Relaxed surfaces of CuZn2GaSe4 (I-42m)

Miller indices refer to the conventional cell with roughly a = 5.7 Å, c = 11.4 Å. A slab's termination, or an adsorbate's site, needn't be the most stable one. Unless it was free, the lattice is the bulk crystal's, which may come from another functional.

A (110) slab (3 Cu, 3 Ga, 12 Se and 6 Zn atoms), relaxed in r2SCAN+rVV10 with the first 8 atoms held:
24
Lattice="6.8471 0 0 -2.2385 6.4709 0 0 0 24.0807" pbc="T T F"
Ga 0 0 11.042
Se 0.045 2.419 11.042
Cu 2.304 3.235 11.042
Se 2.337 5.638 11.042
Zn 3.424 0 13.028
Se 3.418 2.443 13.018
Zn -1.119 3.235 13.028
Se -1.125 5.678 13.039
Se -0.026 2.461 6.91
Se 2.274 5.691 6.91
Cu 6.504 0.245 7.608
Ga 1.986 3.462 7.572
Zn -1.07 3.197 8.98
Zn 1.237 6.437 8.98
Se 3.46 2.413 9.096
Se -1.089 5.652 9.085
Se 0.033 2.343 14.998
Ga 2.276 3.256 15.018
Se 2.406 5.674 14.998
Cu -2.053 6.339 15.199
Zn 3.01 0.147 16.478
Zn 5.454 3.578 16.478
Se 3.349 2.491 17.02
Se -1.202 5.733 17.348

A (102) slab (6 Cu, 6 Ga, 24 Se and 12 Zn atoms), relaxed in r2SCAN+rVV10:
48
Lattice="5.6175 0 0 0 15.8317 0 0 0 24.084" pbc="T T F"
Se 1.425 0.005 6.808
Se 1.352 11.878 6.813
Se 1.416 3.908 7.007
Se 1.325 7.898 6.988
Cu 2.399 9.932 7.574
Zn 2.474 13.787 7.556
Ga 2.461 1.889 7.659
Zn 2.499 5.974 7.685
Zn 0.165 11.826 8.88
Cu 0.221 15.803 8.898
Zn 0.032 3.957 9.041
Ga 0.093 7.988 9.021
Se 4.254 9.905 9.04
Se 4.319 1.894 9.124
Se 4.34 13.876 9.077
Se 4.32 5.964 9.189
Se 1.477 3.943 11.044
Se 1.466 7.886 11.034
Se 1.446 11.891 11.024
Ga 2.922 13.802 11.043
Se 1.507 15.792 10.96
Cu 2.856 5.924 11.101
Zn 2.871 9.895 11.058
Zn 2.902 1.96 11.161
Zn 0.093 15.808 12.923
Ga 0.113 3.966 13.041
Zn 0.062 7.873 13.026
Se 4.275 9.882 13.049
Cu 0.048 11.844 12.983
Se 4.286 13.825 13.04
Se 4.316 1.976 13.124
Se 4.255 5.877 13.06
Se 1.512 11.804 14.895
Se 1.51 0.042 14.96
Se 1.531 3.892 15.007
Se 1.446 7.863 15.044
Zn 2.841 13.811 15.043
Ga 2.902 9.78 15.063
Cu 3.03 1.965 15.186
Zn 2.973 5.942 15.204
Ga 5.27 0.048 16.425
Zn 5.308 11.794 16.399
Zn 5.283 3.981 16.528
Cu 5.208 7.836 16.509
Se 4.134 9.87 17.096
Se 4.225 13.86 17.077
Se 4.233 1.931 17.276
Se 4.16 5.89 17.271

A (101) slab (6 Cu, 6 Ga, 24 Se and 12 Zn atoms), relaxed in r2SCAN+rVV10 with the first 22 atoms held:
48
Lattice="6.8471 0 0 -2.2385 10.2462 0 0 0 29.1914" pbc="T T F"
Se -0.045 1.552 11.454
Se 2.259 6.675 11.454
Cu 4.543 1.036 12.087
Cu 0 6.16 12.087
Se 3.43 3.069 12.72
Se -1.113 8.192 12.72
Zn 1.119 2.576 13.341
Zn 3.424 7.699 13.341
Se -0.033 4.642 13.95
Se 2.271 9.766 13.95
Ga 4.543 4.116 14.596
Ga 0 9.239 14.596
Se 1.125 1.042 15.242
Se 3.43 6.165 15.242
Zn 5.662 0.533 15.85
Zn 1.119 5.656 15.85
Se 4.498 2.588 16.471
Se -0.045 7.712 16.471
Cu 2.238 2.073 17.104
Cu 4.543 7.196 17.104
Se 1.125 4.105 17.737
Se 3.43 9.229 17.737
Se 1.313 7.268 7.519
Se 5.715 2.321 7.564
Cu 6.462 0.266 7.998
Zn -0.583 6.733 8.702
Zn 3.743 1.787 8.819
Se 2.277 3.664 8.813
Se 4.625 8.549 8.993
Ga 0.078 3.045 9.536
Ga 2.274 8.08 9.476
Se 5.723 5.049 10.273
Se 1.209 10.17 10.255
Zn 3.338 4.602 10.791
Zn -1.131 9.755 10.846
Zn 1.136 8.727 18.343
Zn 5.702 3.551 18.401
Se 2.17 0.515 18.941
Se 4.427 5.624 18.922
Ga 6.708 0.113 19.642
Ga 2.175 4.998 19.722
Se 0.977 7.098 20.198
Zn 3.312 2.019 20.418
Se 5.699 2.144 20.376
Zn -1.452 7.113 20.464
Cu 2.67 8.155 21.213
Se 2.223 3.693 21.624
Se 4.68 9.008 21.674

A (001) slab (3 Cu, 3 Ga, 12 Se and 6 Zn atoms), relaxed in r2SCAN+rVV10:
24
Lattice="5.6175 0 0 0 5.6175 0 0 0 30.8716" pbc="T T F"
Zn 0 2.809 8.331
Se 3.982 1.268 8.406
Se 1.635 4.349 8.406
Cu 0 0 9.727
Ga 2.809 2.809 9.885
Se 1.364 1.392 11.226
Se 4.253 4.225 11.226
Zn 2.809 0 12.63
Zn 0 2.809 12.668
Se 4.2 1.407 14.07
Se 1.418 4.21 14.07
Ga 0 0 15.436
Cu 2.809 2.809 15.436
Se 1.418 1.407 16.801
Se 4.2 4.21 16.801
Zn 2.809 0 18.241
Zn 0 2.809 18.204
Se 4.253 1.392 19.646
Se 1.364 4.225 19.646
Ga 2.809 2.809 20.986
Cu 0 0 21.145
Se 1.635 1.268 22.466
Zn 0 2.809 22.54
Se 3.982 4.349 22.466

A (110) slab (5 Cu, 5 Ga, 20 Se and 10 Zn atoms), relaxed in r2SCAN+rVV10 with the first 16 atoms held:
40
Lattice="6.8471 0 0 -2.2385 6.4709 0 0 0 32.025" pbc="T T F"
Zn 3.424 0 13.028
Se 3.418 2.443 13.018
Zn -1.119 3.235 13.028
Se -1.125 5.678 13.039
Cu 0 0 15.014
Se 0.033 2.402 15.014
Ga 2.304 3.235 15.014
Se 2.349 5.655 15.014
Zn 3.424 0 17
Se 3.418 2.443 17.011
Zn -1.119 3.235 17
Se -1.125 5.678 16.99
Ga 0 0 18.986
Se 0.045 2.419 18.986
Cu 2.304 3.235 18.986
Se 2.337 5.638 18.986
Se -0.037 2.466 6.902
Se 2.266 5.7 6.902
Cu 6.496 0.25 7.604
Ga 1.968 3.475 7.573
Zn -1.088 3.204 8.968
Zn 1.225 6.451 8.968
Se 3.442 2.425 9.099
Se -1.097 5.658 9.08
Se 0.026 2.416 11.028
Cu 2.283 3.25 11.049
Se 2.334 5.656 11.028
Ga -2.233 6.467 11.051
Zn 3.429 0.015 20.958
Se 3.392 2.461 20.973
Zn 5.716 3.225 20.958
Se -1.126 5.678 21.007
Se 0.016 2.349 22.943
Se 2.393 5.688 22.943
Ga 2.255 3.271 22.976
Cu -2.074 6.354 23.157
Zn 2.996 0.159 24.421
Zn 5.438 3.588 24.421
Se 3.335 2.502 24.972
Se -1.21 5.738 25.298
